Relaxed structures: α-FeSi2 on Ge(110)

The contact is strained to fit the semiconductor's face, in one or more orientations, and the learned potential PET-MAD chose the terminations. DFT then relaxed each cell, with the semiconductor's middle held.

A periodic cell with two interfaces (Fe18Ge50Si30), relaxed in r2SCAN:
98
Lattice="0 5.6757 0 -8.0266 0 0 -3.3379 3.052 37.0923" pbc="T T T"
Ge -6.02 2.838 0
Ge -2.007 2.838 0
Ge -4.013 4.257 0
Ge 0 4.257 0
Ge -6.02 1.419 2.007
Ge -2.007 1.419 2.007
Ge -8.027 5.676 2.007
Ge -4.013 5.676 2.007
Ge -6.02 2.838 4.013
Ge -2.007 2.838 4.013
Ge -8.027 4.257 4.013
Ge -4.013 4.257 4.013
Ge -6.02 1.419 6.02
Ge -2.007 1.419 6.02
Ge -8.027 5.676 6.02
Ge -4.013 5.676 6.02
Ge -8.025 4.157 7.914
Ge -4.011 4.25 8.006
Ge -5.993 2.789 8.086
Ge -2.03 2.789 8.084
Ge -8.023 5.662 9.761
Ge -4.008 5.717 9.976
Ge -6.142 1.513 10.255
Ge -1.878 1.512 10.25
Ge -8.025 4.254 11.768
Ge -5.298 4.274 11.909
Ge -2.726 4.273 11.903
Fe -6.626 2.422 12.522
Fe -1.398 2.42 12.519
Fe -4.012 2.462 12.722
Si -8.025 6.335 13.048
Si -5.337 6.341 13.114
Si -2.687 6.34 13.111
Si -8.026 3.034 14.261
Si -5.371 3.022 14.397
Si -2.652 3.022 14.394
Fe -9.357 6.886 14.967
Fe -6.693 6.884 14.971
Fe -4.013 6.884 15.038
Si -8.026 5.051 15.446
Si -5.349 5.066 15.483
Si -2.675 5.066 15.479
Si -8.026 1.823 16.751
Si -5.358 1.824 16.782
Si -2.666 1.822 16.779
Fe -9.362 5.655 17.322
Fe -6.688 5.659 17.337
Fe -4.014 5.659 17.367
Si -8.024 3.843 17.897
Si -5.349 3.843 17.924
Si -2.677 3.844 17.913
Si -8.025 6.277 19.151
Si -5.351 6.277 19.178
Si -2.671 6.276 19.162
Fe -9.361 4.46 19.707
Fe -6.687 4.461 19.738
Fe -4.013 4.465 19.753
Si -8.017 2.62 20.295
Si -5.35 2.622 20.326
Si -2.683 2.623 20.297
Si -8.026 5.062 21.594
Si -5.35 5.077 21.632
Si -2.674 5.061 21.598
Fe -9.363 3.244 22.039
Fe -6.682 3.244 22.107
Fe -4.018 3.243 22.111
Si -8.004 7.107 22.683
Si -2.697 7.107 22.685
Si -5.35 7.096 22.819
Si -8.039 3.791 23.966
Si -5.35 3.798 24.032
Si -2.662 3.792 23.968
Fe -9.363 7.67 24.357
Fe -6.749 2.035 24.559
Fe -3.951 2.037 24.562
Ge -8.078 5.859 25.173
Ge -2.624 5.861 25.177
Ge -5.351 5.879 25.315
Ge -7.232 2.949 26.83
Ge -3.471 2.95 26.834
Ge -9.366 4.422 27.11
Ge -5.352 4.476 27.326
Ge -7.381 7.355 29.005
Ge -3.316 7.354 29.006
Ge -9.362 5.892 29.082
Ge -5.349 5.985 29.173
Ge -7.351 3.052 31.072
Ge -3.338 3.052 31.072
Ge -9.358 4.471 31.072
Ge -5.345 4.471 31.072
Ge -9.358 5.89 33.079
Ge -5.345 5.89 33.079
Ge -7.351 7.309 33.079
Ge -3.338 7.309 33.079
Ge -7.351 3.052 35.086
Ge -3.338 3.052 35.086
Ge -9.358 4.471 35.086
Ge -5.345 4.471 35.086

A periodic cell with two interfaces (Fe24Ge54Si36), relaxed in r2SCAN:
114
Lattice="0 5.6757 0 -8.0266 0 0 1.9542 2.5835 42.8078" pbc="T T T"
Ge -6.02 2.838 0
Ge -2.007 2.838 0
Ge -4.013 4.257 0
Ge 0 4.257 0
Ge -6.02 1.419 2.007
Ge -2.007 1.419 2.007
Ge -4.013 5.676 2.007
Ge 0 5.676 2.007
Ge -6.02 2.838 4.013
Ge -2.007 2.838 4.013
Ge -4.013 4.257 4.013
Ge 0 4.257 4.013
Ge -6.02 1.419 6.02
Ge -2.007 1.419 6.02
Ge -4.013 5.676 6.02
Ge 0 5.676 6.02
Ge -6.005 2.874 8.008
Ge -2.027 2.871 8.012
Ge -0.003 4.211 7.97
Ge -4.016 4.307 8.059
Ge -6.11 1.428 9.962
Ge -1.923 1.418 9.963
Ge 0.003 5.553 9.979
Ge -4.02 5.748 10.062
Ge -6.715 4.8 12.28
Ge -1.371 4.79 12.273
Ge -6.491 2.02 12.366
Ge -1.586 2.016 12.367
Ge -4.04 4.848 12.391
Fe -0.026 3.379 13.776
Fe -0.027 6.271 13.829
Fe -2.706 3.449 13.917
Fe -5.377 3.45 13.916
Fe -5.389 6.223 13.922
Fe -2.694 6.223 13.922
Si -6.709 2.007 15.145
Si -4.042 1.998 15.101
Si -1.373 2.007 15.145
Si -6.728 4.83 15.13
Si -1.356 4.83 15.128
Si -4.041 4.842 15.203
Si -6.723 2.011 17.496
Si -4.043 2.009 17.477
Si -1.362 2.011 17.496
Si -6.724 4.842 17.491
Si -4.043 4.845 17.518
Si -1.361 4.841 17.49
Fe -5.383 3.427 18.868
Fe -2.703 3.427 18.867
Fe -0.03 3.429 18.872
Fe -5.383 6.265 18.865
Fe -2.703 6.265 18.865
Fe -0.03 6.264 18.862
Si -6.718 2.009 20.222
Si -4.043 2.01 20.22
Si -1.368 2.009 20.222
Si -6.717 4.848 20.223
Si -4.043 4.848 20.222
Si -1.369 4.848 20.222
Si -6.719 2.014 22.553
Si -4.044 2.014 22.555
Si -1.369 2.014 22.553
Si -6.718 4.851 22.553
Si -4.044 4.851 22.553
Si -1.37 4.851 22.553
Fe -5.384 3.433 23.911
Fe -2.704 3.433 23.91
Fe -0.031 3.434 23.913
Fe -5.384 6.271 23.908
Fe -2.704 6.271 23.908
Fe -0.031 6.269 23.904
Si -6.725 2.011 25.282
Si -4.044 2.013 25.301
Si -1.364 2.011 25.282
Si -6.726 4.856 25.288
Si -4.044 4.853 25.26
Si -1.363 4.856 25.288
Si -6.713 2.005 27.638
Si -1.375 2.005 27.638
Si -4.045 4.845 27.581
Si -4.044 2.015 27.682
Si -6.73 4.859 27.655
Si -1.358 4.858 27.654
Fe -5.391 3.465 28.863
Fe -2.697 3.464 28.863
Fe -5.379 6.239 28.868
Fe -2.708 6.237 28.868
Fe -0.032 3.417 28.958
Fe -0.032 6.309 29.01
Ge -6.498 1.994 30.421
Ge -1.594 1.991 30.422
Ge -4.045 4.837 30.397
Ge -1.37 4.887 30.509
Ge 1.313 4.894 30.514
Ge -4.061 3.936 32.731
Ge -6.157 2.588 32.832
Ge -1.97 2.579 32.832
Ge -0.056 4.129 32.817
Ge -4.064 5.372 34.744
Ge -0.051 5.466 34.832
Ge -6.054 6.811 34.789
Ge -2.075 6.808 34.792
Ge -6.072 2.584 36.788
Ge -2.059 2.584 36.788
Ge -4.066 4.002 36.788
Ge -0.053 4.002 36.788
Ge -4.066 5.421 38.794
Ge -0.053 5.421 38.794
Ge -6.072 6.84 38.794
Ge -2.059 6.84 38.794
Ge -6.072 2.584 40.801
Ge -2.059 2.584 40.801
Ge -4.066 4.002 40.801
Ge -0.053 4.002 40.801

A periodic cell with two interfaces (Fe48Ge122Si74), relaxed in r2SCAN:
244
Lattice="8.0266 0 0 0 11.3513 0 1.9974 2.369 46.867" pbc="T T T"
Ge 2.007 2.838 0
Ge 6.02 2.838 0
Ge 0 4.257 0
Ge 4.013 4.257 0
Ge 2.007 8.514 0
Ge 6.02 8.514 0
Ge 0 9.932 0
Ge 4.013 9.932 0
Ge 2.007 1.419 2.007
Ge 6.02 1.419 2.007
Ge 4.013 5.676 2.007
Ge 8.027 5.676 2.007
Ge 2.007 7.095 2.007
Ge 6.02 7.095 2.007
Ge 4.013 11.351 2.007
Ge 8.027 11.351 2.007
Ge 2.007 2.838 4.013
Ge 6.02 2.838 4.013
Ge 4.013 4.257 4.013
Ge 8.027 4.257 4.013
Ge 2.007 8.514 4.013
Ge 6.02 8.514 4.013
Ge 4.013 9.932 4.013
Ge 8.027 9.932 4.013
Ge 2.007 1.419 6.02
Ge 6.02 1.419 6.02
Ge 4.013 5.676 6.02
Ge 8.027 5.676 6.02
Ge 2.007 7.095 6.02
Ge 6.02 7.095 6.02
Ge 4.013 11.351 6.02
Ge 8.027 11.351 6.02
Ge 4.01 4.173 7.973
Ge 8.032 4.172 7.973
Ge 2.006 8.562 8.003
Ge 6.021 8.625 7.972
Ge 2.008 2.761 8.097
Ge 6.021 2.779 8.055
Ge 3.992 10.012 8.08
Ge 8.049 10.015 8.081
Ge 6.024 7.051 9.801
Ge 4.047 5.683 9.858
Ge 7.995 5.676 9.864
Ge 2.006 6.99 9.866
Ge 6.02 1.469 10.166
Ge 4.01 11.405 10.166
Ge 8.034 11.407 10.168
Ge 2.009 1.509 10.284
Ge 6.028 8.293 11.848
Ge 2.013 8.306 11.87
Ge 4.027 9.691 11.94
Ge 8.028 9.694 11.941
Ge 4.132 4.505 11.955
Ge 7.905 4.495 11.963
Ge 2.009 3.268 12.118
Ge 6.009 2.844 12.232
Ge 2.018 7.576 14.235
Ge 6.033 7.569 14.239
Ge 4.141 5.474 14.274
Ge 7.923 5.473 14.276
Ge 2.024 11.617 14.273
Ge 4.527 1.92 14.438
Ge 4.136 9.751 14.387
Ge 7.931 9.755 14.389
Ge 7.573 1.91 14.454
Si 2.022 3.506 14.544
Fe 2.021 5.646 15.674
Fe 4.015 7.572 15.725
Fe 8.052 7.571 15.725
Fe 6.034 5.725 15.824
Fe 2.021 9.484 15.786
Fe 3.965 3.766 15.899
Fe 8.105 3.77 15.904
Fe 6.035 9.428 15.866
Fe 4.016 11.409 15.973
Fe 8.054 11.402 15.986
Fe 2.018 1.889 16.077
Fe 6.037 1.891 16.177
Si 6.034 3.872 17.139
Si 4.018 5.709 17.101
Si 8.05 5.712 17.103
Si 2.021 7.563 17.061
Si 6.033 7.566 17.116
Si 4.011 9.44 17.13
Si 8.058 9.434 17.134
Si 2.022 3.859 17.189
Si 2.023 11.292 17.191
Si 6.033 11.275 17.183
Si 3.975 1.932 17.266
Si 8.093 1.933 17.269
Si 2.023 3.814 19.532
Si 6.035 3.816 19.5
Si 4.022 5.699 19.482
Si 8.049 5.7 19.483
Si 2.022 7.575 19.463
Si 6.036 7.579 19.484
Si 4.024 9.455 19.495
Si 8.047 9.454 19.497
Si 6.035 11.344 19.52
Si 2.024 11.353 19.529
Si 4.024 1.911 19.562
Si 8.048 1.912 19.564
Fe 2.023 1.906 20.916
Fe 6.036 1.907 20.892
Fe 4.03 3.814 20.893
Fe 8.042 3.814 20.893
Fe 2.023 5.703 20.886
Fe 6.035 5.7 20.882
Fe 4.028 7.577 20.875
Fe 8.043 7.577 20.878
Fe 2.023 9.457 20.885
Fe 6.035 9.457 20.891
Fe 4.03 11.351 20.892
Fe 8.042 11.351 20.89
Si 6.036 3.807 22.249
Si 4.031 5.701 22.248
Si 8.041 5.701 22.248
Si 2.023 7.58 22.247
Si 6.036 7.577 22.247
Si 4.032 9.459 22.249
Si 8.04 9.459 22.249
Si 4.032 1.906 22.253
Si 8.04 1.906 22.253
Si 2.023 3.813 22.253
Si 2.023 11.349 22.253
Si 6.037 11.356 22.251
Si 4.034 1.904 24.588
Si 8.041 1.904 24.588
Si 2.023 3.812 24.588
Si 6.038 3.805 24.59
Si 4.033 5.704 24.591
Si 8.042 5.703 24.591
Si 2.025 7.584 24.593
Si 6.037 7.586 24.593
Si 4.033 9.462 24.593
Si 8.042 9.462 24.593
Si 2.024 11.348 24.589
Si 6.037 11.354 24.593
Fe 2.024 1.905 25.925
Fe 4.032 3.811 25.948
Fe 6.037 5.705 25.949
Fe 4.032 11.348 25.949
Fe 8.042 11.347 25.95
Fe 6.036 1.903 25.95
Fe 8.043 3.811 25.951
Fe 2.025 5.705 25.956
Fe 4.03 7.585 25.966
Fe 8.045 7.585 25.962
Fe 2.025 9.459 25.958
Fe 6.037 9.461 25.962
Si 4.024 1.9 27.284
Si 8.049 1.899 27.279
Si 2.028 3.81 27.311
Si 6.035 3.819 27.321
Si 4.027 5.706 27.347
Si 8.049 5.708 27.343
Si 2.025 11.348 27.313
Si 6.036 11.345 27.346
Si 2.025 7.585 27.379
Si 6.037 7.581 27.359
Si 4.025 9.463 27.363
Si 8.05 9.461 27.361
Si 3.971 1.881 29.586
Si 8.099 1.876 29.576
Si 2.031 3.868 29.652
Si 6.041 3.89 29.66
Si 4.014 5.716 29.72
Si 8.061 5.728 29.708
Si 6.036 7.585 29.732
Si 8.054 9.444 29.744
Si 4.021 9.453 29.749
Si 2.027 11.304 29.66
Si 6.038 11.282 29.713
Si 2.024 7.595 29.783
Fe 6.042 1.922 30.659
Fe 2.017 1.933 30.764
Fe 4.026 3.763 30.897
Fe 8.056 3.766 30.854
Fe 8.096 11.387 30.941
Fe 6.022 5.725 30.995
Fe 6.034 9.421 31.025
Fe 3.983 11.398 30.956
Fe 2.037 5.674 31.067
Fe 8.051 7.576 31.126
Fe 2.027 9.496 31.143
Fe 4.019 7.571 31.151
Si 4.104 5.474 32.349
Ge 4.598 1.897 32.433
Ge 7.566 1.92 32.385
Ge 2.03 11.695 32.425
Ge 7.931 5.389 32.467
Ge 2.092 3.589 32.561
Ge 2.016 7.58 32.62
Ge 6.026 7.564 32.62
Ge 4.157 9.671 32.574
Ge 7.911 9.67 32.565
Ge 5.995 12.309 34.631
Ge 4.018 5.411 34.783
Ge 8.028 5.459 34.915
Ge 4.144 10.62 34.915
Ge 7.877 10.633 34.894
Ge 2.001 11.833 34.879
Ge 2.028 6.826 34.978
Ge 6.005 6.824 35.003
Ge 2.009 2.308 36.613
Ge 6.005 2.332 36.697
Ge 8.022 3.743 36.692
Ge 4.008 3.769 36.657
Ge 2.004 8.141 36.986
Ge 4.048 9.443 37.013
Ge 7.979 9.445 36.994
Ge 6.013 8.061 37.057
Ge 3.984 5.127 38.775
Ge 8.041 5.125 38.786
Ge 2.001 12.376 38.776
Ge 6.013 12.364 38.807
Ge 6.013 6.509 38.901
Ge 1.998 6.579 38.86
Ge 4.005 10.965 38.891
Ge 8.022 10.961 38.883
Ge 1.997 2.369 40.847
Ge 6.011 2.369 40.847
Ge 4.004 3.788 40.847
Ge 8.017 3.788 40.847
Ge 1.997 8.045 40.847
Ge 6.011 8.045 40.847
Ge 4.004 9.464 40.847
Ge 8.017 9.464 40.847
Ge 4.004 5.207 42.854
Ge 8.017 5.207 42.854
Ge 1.997 6.626 42.854
Ge 6.011 6.626 42.854
Ge 4.004 10.883 42.854
Ge 8.017 10.883 42.854
Ge 1.997 12.301 42.854
Ge 6.011 12.301 42.854
Ge 1.997 2.369 44.86
Ge 6.011 2.369 44.86
Ge 4.004 3.788 44.86
Ge 8.017 3.788 44.86
Ge 1.997 8.045 44.86
Ge 6.011 8.045 44.86
Ge 4.004 9.464 44.86
Ge 8.017 9.464 44.86
